Relaxed surfaces of NbLi3Mg2Zn2S8 (P-4)

Miller indices refer to the conventional cell with roughly a = 5.6 Å, c = 10.9 Å. A slab's termination, or an adsorbate's site, needn't be the most stable one. Unless it was free, the lattice is the bulk crystal's, which may come from another functional.

A (103) slab (12 Li, 8 Mg, 4 Nb, 32 S and 8 Zn atoms), relaxed in r2SCAN with the first 25 atoms held:
64
Lattice="5.5748 0 0 0 20.034 0 0 0 27.9321" pbc="T T F"
Li 0 2.149 11.674
Li 2.787 12.324 11.913
S 4.229 4.265 12.173
S 1.437 14.183 12.255
Nb 0 6.073 12.561
Zn 2.787 16.09 12.561
S 4.28 7.923 12.921
S 1.364 17.936 12.907
Mg 2.787 19.803 13.128
Mg 0 10.05 13.528
S 1.346 1.774 13.816
S 4.138 11.906 13.757
Li 2.787 3.746 14.096
Zn 0 13.763 14.096
S 1.295 5.675 14.404
S 4.211 15.681 14.394
Li 0 17.529 14.743
Li 2.787 7.67 14.983
S 4.229 19.646 15.242
S 1.437 9.529 15.324
Nb 0 1.419 15.63
Zn 2.787 11.436 15.63
S 4.28 3.269 15.991
S 1.364 13.282 15.977
Mg 2.787 15.149 16.198
S 3.831 0.908 7.398
Zn 3.806 3.038 7.689
S 1.278 11.061 7.917
S 3.731 5.114 8.101
Li 5.372 6.81 8.593
Li 2.885 17.104 8.854
Mg 5.558 0.681 8.999
S 4.29 8.812 9.078
S 1.274 18.72 9.056
Zn 2.726 0.462 9.488
Nb 5.5 10.702 9.555
S 1.44 2.418 9.847
S 4.057 12.535 9.792
Mg 2.675 4.504 10.15
S 4.158 16.45 10.626
S 1.282 6.463 10.72
Mg 5.248 14.321 10.732
Li 2.761 8.649 10.837
Zn 0.081 18.167 11.025
S 4.282 0.188 11.208
S 1.288 10.363 11.489
Mg 5.507 5.326 16.609
S 1.381 17.13 16.877
S 3.992 7.247 16.958
Zn 5.516 9.158 17.196
Li 2.776 19.073 17.189
S 1.219 0.978 17.431
S 4.223 11.059 17.483
Mg 2.721 9.33 17.634
Li 2.664 2.9 17.817
Li 5.481 13.048 17.79
S 4.052 14.91 18.323
S 1.341 4.681 18.387
Zn 2.112 6.699 18.465
Nb 5.442 16.748 18.65
S 1.117 8.594 19.129
Li 2.676 16.706 19.114
S 4.17 18.559 19.057
S 0.92 16.307 20.524

A (111) slab (9 Li, 6 Mg, 3 Nb, 24 S and 6 Zn atoms), relaxed in r2SCAN with the first 18 atoms held:
48
Lattice="7.8839 0 0 3.9419 11.7132 0 0 0 25.7212" pbc="T T F"
S 3.906 9.674 10.907
S 7.92 9.604 11.102
Li 5.913 11.128 11.537
Mg 9.855 11.219 11.569
S 6.016 6.503 11.939
S 9.751 6.479 12.007
Li 3.942 7.733 12.417
Nb 7.884 7.733 12.417
S 3.994 3.109 12.847
S 7.832 3.103 12.865
Mg 1.971 4.248 13.264
Li 5.913 4.338 13.296
S 1.961 0.002 13.785
S 9.864 11.68 13.882
Zn 3.942 1.213 14.273
Zn 7.884 1.213 14.273
S 7.848 8.347 14.619
S 3.978 8.278 14.814
S 3.977 11.018 7.434
Li 9.469 10.986 8.067
S 5.567 7.632 8.174
S 9.716 8.245 8.163
Mg 7.718 1.51 8.718
Nb 3.876 9.101 8.668
S 7.745 4.102 8.949
Li 9.67 5.606 8.965
Li 7.534 8.548 9.024
S 3.702 4.448 9.323
Mg 5.781 5.427 9.529
S 5.543 0.986 9.717
S 1.866 1.243 10.043
Zn 3.852 2.517 10.469
Zn 8.55 3.019 10.773
Li 9.896 9.735 15.343
Mg 5.878 9.812 15.256
S 2.005 5.108 15.638
S 5.947 5.134 15.691
Nb 3.951 6.336 16.096
Li 7.941 6.426 16.073
Mg 5.89 2.879 16.517
S 3.853 1.772 16.591
S 7.944 1.781 16.582
Li 1.969 3.054 16.865
Zn 3.891 11.332 17.408
Zn 7.933 11.357 17.414
S 5.924 10.283 17.61
S 9.842 10.239 17.682
S 3.892 6.863 18.172

A (113) slab (12 Li, 8 Mg, 4 Nb, 32 S and 8 Zn atoms), relaxed in r2SCAN with the first 28 atoms held:
64
Lattice="7.8839 0 0 3.9419 16.1713 0 0 0 27.4188" pbc="T T F"
S 2.074 3.767 11.423
S 5.809 3.714 11.473
Li 1.971 1.221 11.636
Mg 5.913 1.155 11.565
S 7.848 7.057 11.963
S 3.978 6.906 12.104
Nb 3.942 4.641 12.413
Li 7.884 4.641 12.413
S 5.903 10.432 12.767
S 9.864 10.357 12.838
Li 1.971 8.06 13.19
Mg 5.913 8.126 13.26
S 3.89 13.609 13.374
S 7.936 13.623 13.361
Zn 3.942 11.285 13.757
Zn 7.884 11.285 13.757
S 6.016 0.884 14.112
S 1.868 0.832 14.161
Mg 5.913 14.444 14.254
Li 9.855 14.509 14.325
S 3.906 4.175 14.651
S 7.92 4.023 14.793
Li 3.942 1.758 15.102
Nb 7.884 1.758 15.102
S 1.961 7.55 15.456
S 5.923 7.474 15.527
Mg 1.971 5.243 15.949
Li 5.913 5.178 15.879
S 2.004 0.225 7.243
S 3.949 3.615 8.001
S 7.711 3.399 8.066
Zn 0.418 1.359 8.409
Zn 3.475 1.533 8.357
S 1.865 6.824 8.689
S 6.093 6.821 8.658
Mg 1.849 4.337 8.772
Li 5.877 4.322 9.014
S 7.866 9.903 9.308
Mg 5.951 15.28 9.281
Li 3.991 6.954 9.695
Nb 7.881 7.638 9.697
S 9.874 13.315 9.922
S 5.931 13.148 10.176
S 0.06 0.233 10.532
S 3.891 0.278 10.527
Li 6.021 10.875 10.456
Mg 9.411 11.158 10.656
Zn 3.879 13.939 11.08
Zn 7.989 14.029 11.066
Zn 7.892 8.601 15.836
Zn 3.933 8.432 16.09
S 3.999 10.709 16.13
S 7.796 10.813 16.099
Mg 9.863 11.836 16.548
S 5.932 14.133 16.73
S 9.871 14.184 16.828
Li 5.88 11.805 16.978
S 7.835 1.455 17.282
S 3.941 1.129 17.492
Li 3.998 15.275 17.514
S 3.643 5.334 17.642
Nb 7.852 15.064 17.759
Li 3.702 3.266 18.47
S 7.748 14.557 19.858

A (001) slab (6 Li, 4 Mg, 2 Nb, 16 S and 4 Zn atoms), relaxed in r2SCAN with the first 12 atoms held:
32
Lattice="7.8839 0 0 0 7.8839 0 0 0 25.81" pbc="T T F"
S 5.903 0.052 11.31
S 5.923 3.89 11.31
S 1.961 3.994 11.31
S 1.981 7.832 11.31
Mg 1.971 1.971 12.522
Mg 5.913 5.913 12.522
Li 5.913 1.971 12.618
Li 1.971 5.913 12.618
S 0.036 1.868 14.2
S 3.906 2.074 14.2
S 3.978 5.809 14.2
S 7.848 6.016 14.2
Li 1.971 1.971 7.445
S 4.058 5.905 8.627
S 7.768 5.92 8.627
S 0.069 1.966 8.673
S 3.872 1.976 8.673
Mg 1.971 5.913 9.623
Mg 5.913 1.971 9.726
Zn 3.951 4 9.935
Zn 7.873 4.002 9.914
Zn 3.953 7.824 9.914
Zn 7.875 7.826 9.935
Li 3.84 0.016 15.607
Nb 7.833 0.005 15.597
Li 0.102 3.926 15.607
Nb 3.993 3.937 15.597
S 5.971 0.105 16.89
S 5.855 3.837 16.89
S 2.221 4.051 16.889
S 1.721 7.775 16.889
Li 5.913 5.913 17.873

A (110) slab (18 Li, 12 Mg, 6 Nb, 48 S and 12 Zn atoms), relaxed in r2SCAN:
96
Lattice="7.8839 0 0 0 22.0599 0 0 0 26.625" pbc="T T F"
S 3.762 6.596 7.285
S 0.089 1.538 7.483
Li 1.85 7.818 7.535
S 0.028 12.113 7.584
S 7.785 6.427 7.693
Li 5.548 1.574 7.929
Mg 7.692 3.981 8.14
Mg 5.716 7.528 8.063
S 5.453 3.647 9.086
S 5.789 21.249 9.104
Zn 3.729 5.324 9.162
S 1.942 15.33 9.203
S 5.825 15.35 9.194
Nb 7.83 0.173 9.296
S 1.955 9.596 9.322
S 5.918 9.622 9.329
Li 3.923 10.981 9.267
S 1.674 20.726 9.272
Nb 0.007 10.917 9.361
S 1.758 4.129 9.589
Zn 7.865 16.264 9.757
Zn 0.592 6.05 9.85
Zn 3.846 16.309 9.878
Li 3.637 21.868 9.925
Li 5.805 19.341 11.057
S 4.082 6.71 11.183
S 7.853 12.377 11.194
Li 1.878 14.026 11.196
Mg 5.938 13.991 11.156
S 7.822 1.355 11.281
S 3.95 12.389 11.286
S 7.698 17.988 11.268
Mg 1.846 19.172 11.254
Mg 5.903 2.994 11.351
Mg 2.247 8.237 11.412
Li 5.905 8.228 11.39
S 3.903 18.006 11.425
S 3.864 1.474 11.608
Li 1.838 2.935 11.564
S 0.114 7.158 11.696
Li 0.062 11.109 13.232
Nb 4.023 11.136 13.202
S 5.82 15.294 13.18
Zn 7.74 16.611 13.174
S 2.023 20.816 13.25
Zn 4.045 5.566 13.256
S 1.838 15.313 13.269
S 5.705 20.837 13.251
Nb 3.861 0.106 13.423
Li 7.822 0.079 13.393
S 2.064 4.264 13.445
S 6.046 4.283 13.356
S 2.179 9.807 13.374
S 5.86 9.786 13.375
Zn 3.839 16.596 13.369
Zn 0.144 5.581 13.451
S 7.77 18.188 14.929
S 4.02 12.504 15.017
Li 6.046 13.965 15.061
S 3.981 6.976 15.2
Li 1.978 19.258 15.235
Mg 5.637 19.267 15.213
S 3.934 1.36 15.339
S 0.062 12.385 15.344
Mg 1.981 14.024 15.274
S 0.031 1.347 15.431
Li 6.006 2.996 15.429
S 0.186 6.958 15.357
Mg 6.038 8.142 15.371
S 3.802 17.74 15.442
Mg 1.945 2.961 15.469
Li 2.079 8.311 15.568
Zn 4.038 5.279 16.747
Li 4.247 10.838 16.7
Zn 7.292 17.08 16.775
Zn 0.019 5.234 16.868
S 6.126 15.159 17.036
Nb 0.054 11.203 17.329
S 5.929 20.626 17.303
S 1.966 20.652 17.296
Nb 7.877 21.947 17.264
S 2.059 4.32 17.431
S 5.942 4.3 17.422
S 6.21 9.696 17.353
Li 3.96 22.011 17.358
S 2.095 10.219 17.521
S 2.431 14.677 17.539
Zn 4.155 16.354 17.463
Mg 0.192 15.01 18.485
Mg 2.168 18.558 18.562
Li 2.336 12.604 18.696
S 0.099 17.457 18.932
S 7.856 1.083 19.041
S 7.795 12.568 19.142
Li 6.033 18.848 19.09
S 4.122 17.626 19.34
